Relaxed structures from a DFT study of these cases:
- an O vacancy with added H near the interface of amorphous HfO2 on amorphous InGa3Zn2O8
- an O vacancy near the interface of amorphous HfO2 on amorphous InGa3Zn2O8

They can include metastable forms and reference structures, such as a clean host or a free molecule. Learned potentials proposed many of the starting structures, and made any amorphous part.

A periodic cell (Ga30HHf40In10O159Zn20, charge +3), relaxed in r2SCAN:
260
Lattice="11 0 0 0 11 0 0 0 25.96" pbc="T T T"
Zn 6.667 5.335 0.049
Ga 0.736 4.806 0.27
O 0.408 1.323 0.352
O 6.174 8.534 0.382
Ga 1.693 9.449 0.576
Zn 4.509 2.238 0.712
O 4.282 6.1 0.783
O 0.714 7.911 0.751
O 3.553 9.131 0.813
H 6.15 9.421 0.794
O 7.784 10.366 0.889
O 10.165 5.865 0.979
In 9.609 2.426 1.102
Zn 6.731 0.932 1.205
O 1.757 5.398 1.763
O 2.983 1.887 1.926
O 7.02 5.638 1.868
In 9.64 9.954 1.864
Zn 6.917 7.608 2.048
O 0.934 10.357 1.98
Ga 1.19 1.268 2.124
O 5.758 2.295 2.28
O 0.474 3.064 2.31
Ga 0.631 6.809 2.304
O 8.826 7.927 2.283
Ga 8.885 5.596 2.486
Ga 4.303 9.544 2.477
O 9.427 0.927 2.631
O 8.834 3.726 2.592
Zn 2.514 3.665 2.673
In 3.488 6.461 2.72
O 5.763 10.693 2.705
Zn 5.988 4.13 2.873
O 1.925 7.944 3.027
O 5.109 7.906 3.06
Zn 4.276 1.283 3.432
O 4.146 4.582 3.437
O 10.595 5.888 3.559
O 3.273 10.388 3.656
Ga 0.037 4.06 3.844
Ga 1.484 9.692 3.796
O 10.351 9.574 3.956
O 1.118 0.795 4.085
Zn 8.196 2.671 4.1
O 8.149 6.112 4.224
Ga 6.736 10.65 4.248
In 9.162 7.915 4.491
O 1.726 3.893 4.58
In 10.099 0.627 4.682
O 7.19 8.913 4.66
O 6.649 3.641 4.784
Ga 5.648 7.902 4.846
O 3.096 6.435 4.938
O 7.984 0.826 5.028
O 10.027 3.012 5.032
O 3.793 2.22 5.06
Ga 3.304 4.614 5.248
Ga 7.277 5.196 5.525
O 1.56 9.109 5.575
O 5.629 0.138 5.651
O 5.865 6.341 5.7
In 2.049 1.422 5.883
Zn 5.263 2.866 6.1
Ga 2.636 7.742 6.079
O 4.469 8.499 6.235
O 9.717 7.902 6.478
O 10.905 0.324 6.619
Ga 10.522 3.442 6.806
Zn 0.056 9.271 6.791
Ga 7.106 0.551 6.875
O 4.168 4.38 6.874
Ga 4.596 10.229 6.899
O 1.207 2.779 7.209
O 8.014 5.082 7.197
O 10.617 5.214 7.185
O 3 0.03 7.269
Zn 5.626 7.056 7.439
O 6.427 2.173 7.454
Ga 9.171 6.551 7.612
O 9.335 2.41 7.753
O 2.009 7.368 7.751
O 8.453 10.616 7.76
O 5.987 10.393 8.111
Ga 9.933 0.675 8.22
O 7.411 7.513 8.201
Zn 0.925 5.82 8.369
In 7.756 3.501 8.651
O 0.439 9.752 8.687
Ga 4.206 4.585 8.803
Ga 7.523 9.286 8.813
Ga 2.225 10.325 8.826
O 4.541 6.578 8.915
Zn 1.737 2.608 8.991
Zn 5.431 1.569 9.11
O 3.777 2.788 9.149
O 10.219 6.834 9.234
Ga 2.861 7.353 9.449
O 3.539 9.155 9.427
O 6.051 4.551 9.502
O 2.387 5.396 9.622
O 1.937 0.741 9.915
Ga 10.757 8.65 10.046
O 9.883 0.921 10.074
O 7.137 1.997 10.063
O 8.962 9.236 10.134
In 6.342 6.561 10.185
O 6.404 8.843 10.369
O 8.85 4.129 10.469
O 4.798 0.577 10.6
O 1.403 7.82 10.617
O 1.137 3.086 10.739
Ga 9.55 5.839 10.716
Ga 4.811 9.78 10.721
Ga 8.269 0.887 11.011
Zn 0.495 0.411 11.123
In 3.326 1.925 11.172
O 8.129 6.829 11.197
Ga 1.863 4.727 11.436
Zn 7.219 3.456 11.542
O 3.584 3.962 11.672
O 10.988 5.278 11.696
Ga 7.929 8.784 11.677
O 5.1 6.635 11.856
O 0.115 9.569 11.864
In 10.264 3.108 12.018
O 7.636 10.645 12.201
O 4.472 9.267 12.406
O 8.332 2.069 12.492
Ga 4.734 5.022 12.546
Ga 1.165 8.007 12.512
O -0.001 1.268 12.805
O 2.138 6.296 12.843
O 2.851 0.907 12.912
O 6.271 4.125 12.997
Zn 5.704 7.978 13.207
O 1.325 3.697 13.301
O 10.599 7.364 13.394
O 7.594 8.225 13.38
Zn 10.401 10.398 13.461
Zn 3.454 10.185 13.649
O 9.737 4.157 13.844
Hf 0.273 5.485 13.874
Hf 7.422 0.809 14.082
Hf 1.578 1.91 14.086
O 2.099 8.599 14.094
O 4.329 5.225 14.395
Zn 8.94 7.431 14.521
O 5.736 2.039 14.735
Hf 3.19 6.903 14.728
O 8.95 10.69 14.713
O 4.937 7.923 14.985
O 0.58 10.846 15.046
Hf 5.795 4.028 15.063
O 6.126 10.617 15.245
O 8.457 2.142 15.344
O 1.687 5.632 15.382
O 3.03 2.4 15.499
O 3.312 10.552 15.536
O 7.385 5.063 15.642
O 10.106 5.939 15.626
O 0.376 2.275 15.717
Hf 9.184 4.065 15.846
Hf 9.964 0.88 16.077
Hf 4.613 0.967 16.108
O 7.983 7.876 16.158
Hf 1.577 9.475 16.157
Hf 6.198 8.871 16.394
O 2.709 7.673 16.616
O 0.007 8.125 16.698
Hf 1.842 3.02 17.129
O 5.446 4.059 17.088
O 10.987 4.144 17.109
Hf 0.702 6.224 17.067
O 10.177 10.417 17.476
O 5.985 1.283 17.584
O 5.526 7.24 17.59
Hf 9.163 8.534 17.715
O 8.482 4.328 17.797
Hf 6.883 5.655 17.821
O 7.533 9.755 17.848
O 3.529 1.919 17.889
O 9.56 1.892 17.858
O 4.966 9.792 17.866
O 2.197 10.068 17.923
O 2.214 4.85 18.017
Hf 3.721 8.141 18.421
O 1.085 1.795 18.545
O 8.264 6.908 18.72
Hf 5.291 2.872 18.787
Hf 10.09 3.716 18.937
O 10.783 5.824 18.93
O 1.706 7.567 19.014
Hf 6.449 10.992 19.146
Hf 10.117 0.478 19.211
Hf 2.734 0.525 19.291
O 6.24 4.747 19.542
O 10.159 8.501 19.539
O 3.889 6.459 19.633
O 6.943 2.135 19.788
Hf 1.819 5.668 19.891
O 4.671 0.988 19.982
O 3.348 9.463 20.114
O 8.398 10.855 20.085
O 0.817 10.863 20.178
O 0.798 3.937 20.323
O 9.909 2.128 20.438
O 8.971 4.627 20.432
O 4.244 3.505 20.465
Hf 9.476 6.642 20.455
Hf 1.003 8.854 20.482
O 6.16 9.818 20.848
O 2.433 1.604 21.121
Hf 7.521 3.435 21.176
Hf 4.744 5.415 21.174
O 0.421 6.855 21.262
O 8.027 7.787 21.365
Hf 0.626 2.294 21.461
O 2.692 5.683 21.742
Hf 8.097 9.716 21.754
Hf 4.481 9.14 21.869
O 10.306 9.532 21.906
Hf 4.219 2.098 22.006
O 5.281 7.246 21.998
O 6.621 5.017 22.124
O 2.276 8.556 22.156
O 4.357 0.076 22.606
O 6.215 2.252 22.575
O 9.165 6.044 22.688
O 8.646 3 22.888
O 4.202 4.058 22.957
Hf 7.171 6.817 23.034
Hf 1.592 6.88 22.999
O 0.531 3.509 23.07
O 0.396 0.995 23.183
O 6.813 8.954 23.334
O 8.731 10.611 23.592
Hf 9.787 4.463 23.699
Hf 10.764 10.168 23.717
O 3.052 1.806 23.992
O 0.334 8.216 23.957
O 4.177 9.014 24.006
Hf 7.098 2.855 24.334
O 3.012 6.531 24.431
Hf 3.736 10.93 24.504
O 0.309 5.806 24.552
O 5.722 6.303 24.577
Hf 1.146 2.205 24.659
Hf 3.906 4.708 24.747
O 8 4.609 24.781
O 8.293 7.5 24.869
Hf 7.847 9.475 25.045
O 1.771 10.406 24.963
Hf 10.243 7.366 25.422
Hf 4.431 7.64 25.436
O 10.535 3.529 25.475
O 5.46 3.593 25.509
O 2.24 3.849 25.502
O 9.887 9.475 25.625
O 5.134 0.598 25.738
O 7.931 1.918 25.832

A periodic cell (Ga30HHf40In10O159Zn20, charge +3), relaxed in r2SCAN:
260
Lattice="11 0 0 0 11 0 0 0 25.96" pbc="T T T"
O 6.386 8.34 0.043
Ga 0.836 4.94 0.244
O 0.403 1.261 0.361
Ga 1.777 9.355 0.602
Zn 4.491 2.297 0.746
O 0.754 7.855 0.682
O 3.721 9.3 0.68
O 4.281 6.124 0.796
O 10.247 5.867 1.008
In 9.614 2.458 1.13
O 7.663 10.021 1.371
Zn 7.087 0.918 1.686
O 1.785 5.378 1.828
O 7.066 5.769 1.813
Zn 7.09 7.907 1.806
In 9.693 9.915 1.891
O 0.929 10.325 1.949
O 3.027 1.879 2.006
Ga 1.244 1.237 2.141
O 5.859 2.377 2.14
Ga 0.598 6.792 2.29
O 9.031 7.799 2.294
O 0.465 2.971 2.381
Ga 4.416 9.589 2.414
Ga 8.883 5.652 2.493
O 9.235 0.937 2.65
O 8.797 3.757 2.579
Zn 2.548 3.674 2.695
In 3.515 6.489 2.709
Zn 6.062 4.225 2.768
O 5.704 10.887 2.884
O 1.917 7.955 2.952
O 5.152 7.962 3.002
O 4.202 4.6 3.439
Zn 4.262 1.231 3.496
O 10.63 5.863 3.605
O 3.265 10.337 3.563
Ga 1.502 9.665 3.782
Ga 0.088 4.061 3.865
O 10.351 9.593 3.976
O 1.122 0.749 4.088
Zn 8.227 2.714 4.126
O 8.184 6.095 4.266
Ga 6.784 10.644 4.345
In 9.21 7.883 4.504
O 1.78 3.885 4.601
O 7.235 8.899 4.635
In 10.098 0.638 4.688
O 6.648 3.641 4.764
Ga 5.682 7.895 4.782
O 3.11 6.468 4.918
O 10.058 3.005 5.039
O 8.008 0.849 5.11
O 3.81 2.162 5.095
Ga 3.352 4.656 5.235
Ga 7.264 5.191 5.526
O 1.574 9.099 5.564
O 5.673 0.117 5.739
O 5.859 6.351 5.677
In 2.049 1.397 5.897
Zn 5.282 2.861 6.08
Ga 2.678 7.763 6.086
O 4.512 8.506 6.229
O 9.734 7.905 6.499
O 10.922 0.321 6.627
Ga 10.536 3.432 6.817
Zn 0.079 9.272 6.79
Ga 7.133 0.577 6.938
O 4.196 4.385 6.865
Ga 4.625 10.213 6.962
O 1.219 2.77 7.213
O 7.993 5.096 7.21
O 10.608 5.204 7.204
O 3.009 0.001 7.287
Zn 5.633 7.077 7.415
O 6.425 2.197 7.472
Ga 9.169 6.552 7.616
O 9.344 2.395 7.752
O 2.034 7.386 7.756
O 8.464 10.608 7.8
Ga 9.955 0.663 8.235
O 7.404 7.522 8.226
O 5.988 10.418 8.203
Zn 0.93 5.843 8.355
In 7.772 3.501 8.639
O 0.441 9.758 8.696
Ga 4.23 4.58 8.791
Ga 2.232 10.311 8.844
O 4.557 6.566 8.899
Ga 7.533 9.29 8.86
Zn 1.752 2.591 8.99
Zn 5.437 1.557 9.128
O 3.786 2.79 9.159
O 10.22 6.844 9.237
O 3.562 9.152 9.443
O 6.066 4.535 9.54
Ga 2.878 7.348 9.462
O 2.385 5.407 9.617
O 1.959 0.735 9.928
O 7.172 1.961 10.036
O 9.899 0.916 10.088
Ga 10.764 8.655 10.056
In 6.35 6.568 10.179
O 8.972 9.221 10.172
O 6.421 8.846 10.419
O 8.863 4.133 10.457
O 1.413 7.843 10.629
O 4.824 0.599 10.659
O 1.102 3.078 10.717
Ga 9.552 5.848 10.713
Ga 4.827 9.794 10.735
Ga 8.289 0.872 11.028
Zn 0.516 0.422 11.142
In 3.329 1.93 11.19
O 8.126 6.817 11.226
Ga 1.832 4.709 11.399
Zn 7.178 3.442 11.464
O 3.549 3.973 11.668
O 0.007 5.307 11.679
Ga 7.95 8.752 11.728
O 5.071 6.673 11.827
O 0.115 9.589 11.891
In 10.229 3.125 11.998
O 7.712 10.619 12.243
O 4.479 9.3 12.425
O 8.277 2.08 12.494
Ga 4.695 5.059 12.508
Ga 1.146 8.03 12.526
O 10.929 1.278 12.795
O 2.768 0.913 12.901
O 6.238 4.142 12.898
O 2.143 6.331 12.874
Zn 5.685 7.985 13.209
O 1.303 3.701 13.278
O 10.582 7.371 13.396
O 7.585 8.196 13.441
Zn 10.327 10.422 13.456
Zn 3.453 10.225 13.648
O 9.719 4.205 13.796
Hf 0.284 5.504 13.861
Hf 7.408 0.823 14.09
Hf 1.496 1.913 14.086
O 2.075 8.633 14.112
O 4.357 5.252 14.371
Zn 8.871 7.299 14.573
O 5.696 2.049 14.698
Hf 3.177 6.899 14.724
O 8.927 10.695 14.768
Hf 5.868 4.051 14.958
O 4.905 7.958 14.984
O 0.555 10.935 15.065
O 6.108 10.654 15.259
O 8.407 2.149 15.357
O 1.69 5.608 15.402
O 2.935 2.362 15.507
O 7.46 5.1 15.497
O 3.315 10.581 15.532
O 10.127 5.946 15.62
O 0.207 2.398 15.654
Hf 9.263 4.033 15.818
Hf 9.923 0.901 16.119
Hf 4.608 1.006 16.118
Hf 1.541 9.501 16.093
O 7.893 7.739 16.275
Hf 6.177 8.907 16.399
O 2.631 7.679 16.594
O 10.961 8.16 16.689
O 5.499 4.086 16.949
Hf 1.828 3.084 17.111
O 0.001 4.183 17.149
Hf 0.713 6.27 17.087
O 10.159 10.445 17.521
O 6.02 1.343 17.604
Hf 6.962 5.817 17.601
O 5.452 7.331 17.554
O 8.479 4.382 17.697
Hf 9.162 8.554 17.762
O 7.522 9.78 17.849
O 9.503 1.911 17.918
O 3.56 2.045 17.907
O 4.964 9.884 17.865
O 2.228 10.065 17.854
O 2.221 4.894 18.06
Hf 3.637 8.266 18.344
O 1.076 1.766 18.413
Hf 5.353 3.009 18.691
O 8.257 6.931 18.738
Hf 10.038 3.722 18.938
O 10.757 5.84 18.938
O 1.625 7.602 19.004
Hf 6.44 0.026 19.161
Hf 2.656 0.561 19.223
Hf 10.081 0.486 19.272
O 6.1 4.995 19.276
O 3.814 6.644 19.563
O 10.122 8.517 19.583
O 4.632 0.93 19.931
O 6.885 2.224 19.861
Hf 1.796 5.699 19.929
O 3.266 9.503 20.092
O 0.814 10.831 20.108
O 8.357 10.878 20.119
O 0.766 3.965 20.328
O 8.819 4.577 20.294
Hf 9.45 6.571 20.449
O 9.953 2.132 20.519
O 4.377 3.586 20.476
Hf 0.969 8.85 20.517
Hf 4.862 5.585 20.856
O 2.394 1.674 21.025
O 6.138 9.934 21.024
O 0.418 6.82 21.29
Hf 7.575 3.371 21.358
O 8.095 7.801 21.378
Hf 0.629 2.404 21.581
Hf 4.332 1.954 21.724
O 2.809 5.639 21.739
Hf 4.389 9.123 21.808
O 5.369 7.316 21.881
Hf 8.136 9.747 21.86
O 6.513 4.958 22.034
O 10.287 9.67 21.956
O 2.259 8.512 22.166
O 9.064 5.752 22.478
O 6.187 2.169 22.606
O 4.006 0.073 22.682
O 8.601 2.924 23.044
Hf 7.248 6.763 22.971
Hf 1.586 6.841 23.053
O 3.591 3.217 23.218
O 0.375 3.549 23.2
O 0.591 1.003 23.299
O 7.25 8.769 23.563
O 8.661 10.847 23.599
Hf 10.71 10.223 23.811
O 0.173 8.21 23.906
O 4.358 8.848 23.899
Hf 9.6 4.5 23.969
H 3.553 2.175 24.345
O 3.083 6.456 24.357
Hf 7.075 2.319 24.481
O 5.729 6.008 24.458
Hf 3.972 4.605 24.574
O 0.286 5.843 24.553
Hf 3.853 10.629 24.596
Hf 1.142 2.287 24.798
O 8.462 6.472 24.783
O 1.813 10.161 24.92
O 5.816 0.269 25.066
O 3.183 1.566 25.078
O 8.052 3.917 25.247
Hf 7.489 10.028 25.232
O 5.413 3.318 25.321
Hf 10.14 7.409 25.443
Hf 4.683 7.499 25.412
O 2.306 3.942 25.527
O 10.651 3.55 25.615
O 9.627 9.449 25.612
O 8.113 1.277 25.916
Zn 7.035 5.427 25.895

A periodic cell (Ga30HHf40In10O159Zn20, charge +3), relaxed in r2SCAN:
260
Lattice="11 0 0 0 11 0 0 0 25.96" pbc="T T T"
O 6.402 8.392 0
Ga 0.904 4.95 0.242
O 0.423 1.28 0.351
Zn 4.388 2.296 0.666
O 0.747 7.826 0.669
Ga 1.759 9.323 0.711
O 3.679 9.479 0.666
O 4.26 6.479 0.946
O 10.239 5.859 1.01
In 9.616 2.51 1.079
O 7.614 10.063 1.372
Zn 7.101 0.994 1.696
O 1.794 5.393 1.839
O 7.041 5.775 1.78
Zn 7.017 7.878 1.777
O 5.873 2.488 1.9
In 9.64 9.937 1.919
O 0.872 10.35 1.972
Ga 1.227 1.274 2.125
O 2.997 1.93 2.112
Ga 0.573 6.783 2.283
O 8.984 7.826 2.286
O 0.425 2.986 2.391
Ga 4.427 9.66 2.387
Ga 8.855 5.67 2.476
O 9.178 0.984 2.618
O 8.793 3.78 2.569
Zn 2.548 3.72 2.735
Zn 6.002 4.237 2.738
In 3.487 6.581 2.813
O 5.665 0.012 2.897
O 1.851 8.008 2.942
O 5.173 8.068 3.043
O 4.186 4.659 3.481
Zn 4.108 1.18 3.584
O 10.6 5.889 3.61
O 3.246 10.315 3.58
Ga 1.456 9.706 3.806
Ga 0.06 4.083 3.861
O 10.3 9.633 3.997
O 1.099 0.762 4.106
Zn 8.209 2.763 4.114
O 8.141 6.122 4.245
Ga 6.761 10.707 4.338
In 9.181 7.901 4.499
O 1.746 3.934 4.619
In 10.069 0.686 4.685
O 6.608 3.66 4.745
O 7.245 8.979 4.683
Ga 5.696 7.98 4.815
O 10.035 3.03 5.045
O 3.051 6.508 4.957
O 7.988 0.903 5.111
O 3.754 2.178 5.158
Ga 3.316 4.69 5.266
Ga 7.22 5.216 5.505
O 1.539 9.135 5.585
O 5.838 6.404 5.667
O 5.654 0.15 5.751
In 1.991 1.396 5.946
Zn 5.256 2.885 6.087
Ga 2.658 7.819 6.12
O 4.495 8.542 6.256
O 9.709 7.919 6.495
O 10.905 0.356 6.636
Ga 10.509 3.462 6.822
Zn 0.032 9.3 6.798
Ga 7.124 0.607 6.94
O 4.192 4.43 6.878
Ga 4.615 10.248 6.983
O 1.191 2.808 7.233
O 7.962 5.115 7.189
O 10.581 5.229 7.22
O 2.989 0.01 7.309
Zn 5.611 7.079 7.423
O 6.407 2.223 7.476
Ga 9.142 6.568 7.615
O 9.319 2.419 7.755
O 2.021 7.409 7.78
O 8.454 10.629 7.797
Ga 9.935 0.695 8.242
O 7.388 7.537 8.23
O 5.982 10.448 8.217
Zn 0.913 5.865 8.365
In 7.749 3.528 8.637
O 0.427 9.764 8.703
Ga 4.212 4.594 8.807
O 4.548 6.583 8.917
Ga 7.522 9.308 8.861
Ga 2.216 10.312 8.861
Zn 1.737 2.609 9.002
Zn 5.429 1.572 9.136
O 3.773 2.799 9.158
O 10.204 6.861 9.242
Ga 2.871 7.359 9.479
O 3.551 9.164 9.465
O 6.052 4.551 9.55
O 2.376 5.415 9.622
O 1.943 0.745 9.933
O 7.167 1.973 10.037
O 9.893 0.934 10.094
Ga 10.75 8.659 10.058
In 6.342 6.584 10.188
O 8.961 9.24 10.173
O 6.415 8.857 10.422
O 8.856 4.144 10.454
O 1.402 7.844 10.637
O 4.818 0.612 10.668
O 1.103 3.088 10.732
Ga 9.546 5.855 10.718
Ga 4.824 9.808 10.746
Ga 8.28 0.881 11.03
Zn 0.506 0.418 11.145
In 3.316 1.938 11.191
O 8.123 6.83 11.23
Ga 1.834 4.722 11.413
Zn 7.184 3.446 11.468
O 3.554 3.978 11.667
O -0.001 5.313 11.686
Ga 7.946 8.762 11.73
O 5.072 6.673 11.845
O 0.105 9.584 11.896
In 10.228 3.127 11.999
O 7.705 10.627 12.247
O 4.493 9.306 12.436
O 8.28 2.083 12.499
Ga 4.707 5.051 12.515
Ga 1.142 8.024 12.53
O 10.925 1.274 12.798
O 2.757 0.902 12.893
O 6.253 4.144 12.908
O 2.143 6.32 12.869
Zn 5.695 7.988 13.22
O 1.308 3.7 13.28
O 10.589 7.369 13.418
O 7.595 8.203 13.447
Zn 10.333 10.418 13.463
Zn 3.453 10.226 13.647
O 9.721 4.202 13.801
Hf 0.288 5.496 13.871
Hf 7.42 0.814 14.096
Hf 1.494 1.909 14.081
O 2.086 8.62 14.11
O 4.37 5.234 14.38
Zn 8.886 7.298 14.574
O 5.711 2.039 14.698
Hf 3.192 6.88 14.719
O 8.938 10.681 14.774
Hf 5.889 4.041 14.965
O 4.917 7.941 14.994
O 0.57 10.927 15.072
O 6.125 10.64 15.264
O 8.419 2.131 15.369
O 1.706 5.588 15.401
O 2.943 2.345 15.493
O 7.483 5.08 15.514
O 3.328 10.57 15.532
O 0.196 2.399 15.637
O 10.15 5.922 15.638
Hf 9.297 4.006 15.83
Hf 9.939 0.883 16.126
Hf 4.628 0.988 16.111
Hf 1.553 9.473 16.082
O 7.917 7.72 16.276
Hf 6.2 8.889 16.404
O 2.65 7.647 16.587
O 10.985 8.136 16.693
O 5.522 4.072 16.961
Hf 1.853 3.063 17.1
Hf 0.746 6.247 17.099
O 0.033 4.157 17.163
O 10.169 10.418 17.52
O 6.046 1.317 17.598
Hf 6.999 5.79 17.601
O 5.486 7.308 17.561
O 8.513 4.354 17.709
Hf 9.184 8.528 17.767
O 2.261 9.993 17.844
O 9.532 1.89 17.931
O 3.594 2.024 17.887
O 7.535 9.746 17.862
O 4.979 9.867 17.867
O 2.256 4.867 18.059
O 1.11 1.701 18.349
Hf 3.661 8.238 18.334
Hf 5.375 2.98 18.691
O 8.295 6.895 18.738
Hf 10.074 3.692 18.951
O 10.793 5.801 18.953
O 1.654 7.555 18.997
Hf 6.464 0.018 19.166
Hf 2.695 0.515 19.177
Hf 10.124 0.459 19.273
O 6.163 4.955 19.297
O 3.841 6.605 19.547
O 10.156 8.469 19.583
O 6.924 2.19 19.836
O 4.657 0.909 19.922
Hf 1.846 5.663 19.935
O 0.862 10.769 20.047
O 3.301 9.448 20.099
O 8.389 10.85 20.104
O 0.826 3.929 20.32
O 8.858 4.539 20.318
O 10.036 2.09 20.534
O 4.414 3.577 20.485
Hf 9.493 6.539 20.454
Hf 1.008 8.819 20.508
Hf 4.905 5.586 20.842
O 2.397 1.617 20.924
O 6.172 9.949 21.081
Hf 7.546 3.371 21.331
O 0.477 6.776 21.292
O 8.113 7.764 21.357
Hf 0.696 2.392 21.599
Hf 4.272 1.929 21.728
O 2.879 5.614 21.767
Hf 4.415 9.115 21.833
Hf 8.191 9.708 21.83
O 5.389 7.312 21.897
O 10.349 9.663 21.904
O 6.515 4.949 22.061
O 2.265 8.525 22.205
O 9.116 5.748 22.493
O 6.155 2.169 22.571
O 3.961 0.067 22.682
O 8.567 2.955 23.032
Hf 7.299 6.74 22.983
O 3.289 3.088 23.104
Hf 1.593 6.843 23.07
O 0.381 3.531 23.202
O 0.729 0.962 23.311
O 7.337 8.741 23.56
O 8.732 10.82 23.555
H 5.761 0.22 23.688
Hf 10.734 10.204 23.775
O 0.098 8.163 23.856
O 4.369 8.905 23.928
Hf 9.661 4.463 23.978
Hf 3.927 4.483 24.316
O 3.114 6.404 24.336
Hf 7.082 2.353 24.449
O 5.76 5.962 24.458
O 5.92 0.296 24.649
O 0.327 5.841 24.568
Hf 3.519 10.619 24.59
Hf 1.308 2.273 24.809
O 8.471 6.409 24.792
O 1.649 10.013 24.931
O 5.393 3.331 25.148
Hf 7.597 10 25.233
O 8.165 3.837 25.345
Hf 4.722 7.464 25.334
O 3.155 1.406 25.36
Hf 10.132 7.384 25.441
O 2.415 3.965 25.526
O 10.765 3.556 25.611
O 9.622 9.429 25.619
O 8.053 1.204 25.848
Zn 7.046 5.339 25.879
